Relaxed structures: PtAl with Sb on 2 of 12 Al sites

The cell and atoms relaxed within their starting symmetry. The learned potential PET-MAD chose the sites of any additives.

The crystal (Al10Pt12Sb2), relaxed in r2SCAN:
24
Lattice="6.9725 0.006 -0.0117 -3.481 6.0792 0.0251 -0.0142 0.0274 8.7268" pbc="T T T"
Al 2.841 2.386 0.393
Al -1.705 4.321 0.388
Al 2.38 5.446 0.4
Pt -0.049 6.062 1.415
Al 0.018 2.04 1.478
Pt 4.661 2.758 2.261
Pt 1.727 3.638 2.319
Pt -2.828 5.743 2.296
Sb 5.22 0.335 3.363
Al 2.305 1.354 3.353
Al -0.624 4.415 3.364
Pt 0.037 2.137 4.428
Sb 3.509 3.998 4.432
Pt -1.705 5.832 5.387
Pt 4.04 1.633 5.521
Pt 1.066 4.756 5.498
Al 6.329 0.472 6.356
Al 1.692 2.276 6.358
Al -1.072 3.439 6.366
Pt 3.484 4.113 7.266
Al -0.028 6.098 7.462
Pt 1.094 0.674 8.259
Pt 5.204 1.78 8.279
Pt 0.65 3.723 8.267
